Relaxed surfaces of Fe2B (I4/mcm)

Miller indices refer to the conventional cell with roughly a = 5.1 Å, c = 4.2 Å. A slab's termination, or an adsorbate's site, needn't be the most stable one. Unless it was free, the lattice is the bulk crystal's, which may come from another functional.

A (101) slab (6 B and 12 Fe atoms, net moment 25.7 μB), relaxed in RPBE:
18
Lattice="4.1895 0 0 -1.0897 4.0452 0 0 0 22.8679" pbc="T T F"
Fe 0.532 1.669 7.123
B -0.479 3.575 7.471
Fe 2.651 0.061 7.569
Fe 2.629 2.223 8.656
B 0.529 2.819 8.963
Fe 0.576 0.651 9.274
Fe 2.696 0.059 10.343
B 1.658 1.946 10.638
Fe -0.455 2.489 10.872
Fe 0.624 0.591 11.996
B 2.701 1.134 12.23
Fe 1.663 3.021 12.525
Fe -0.407 2.429 13.593
B 3.83 0.262 13.904
Fe 1.73 0.858 14.212
Fe 1.708 3.019 15.299
B -0.441 3.551 15.397
Fe -0.363 1.411 15.745

A (101) slab with F added as an adsorbate (12 B, 1 F and 24 Fe atoms, net moment 51.4 μB), relaxed in RPBE with the first 22 atoms held:
37
Lattice="3.0997 4.0452 0 -5.2792 4.0452 0 0 0 22.8679" pbc="T T F"
Fe 0.532 1.669 5.873
Fe -0.558 5.714 5.873
B -0.479 3.575 6.221
B -1.569 7.62 6.221
Fe -2.628 4.106 6.319
Fe 1.561 4.106 6.319
Fe -1.561 2.223 7.406
Fe -2.651 6.268 7.406
B -3.66 2.819 7.713
B 0.529 2.819 7.713
Fe -4.703 4.696 8.024
Fe -0.514 4.696 8.024
Fe -2.583 4.104 9.093
Fe 1.606 4.104 9.093
B -2.531 1.946 9.388
B -3.621 5.992 9.388
Fe -0.455 2.489 9.622
Fe -1.544 6.535 9.622
Fe -4.655 4.636 10.746
Fe -0.466 4.636 10.746
B -2.578 5.179 10.98
B 1.611 5.179 10.98
Fe -2.524 3.021 11.284
Fe 1.675 3.02 11.278
Fe -0.395 2.409 12.338
Fe -1.496 6.472 12.351
B -0.336 0.278 12.697
B -1.455 4.286 12.672
Fe 0.649 4.904 12.907
Fe -3.535 4.873 12.98
Fe 1.707 3.003 14.025
B -4.632 3.558 14.149
B -0.399 3.575 14.056
Fe -2.44 2.984 14.174
Fe -1.437 5.454 14.492
Fe -0.432 1.419 14.596
F -1.749 1.904 15.94
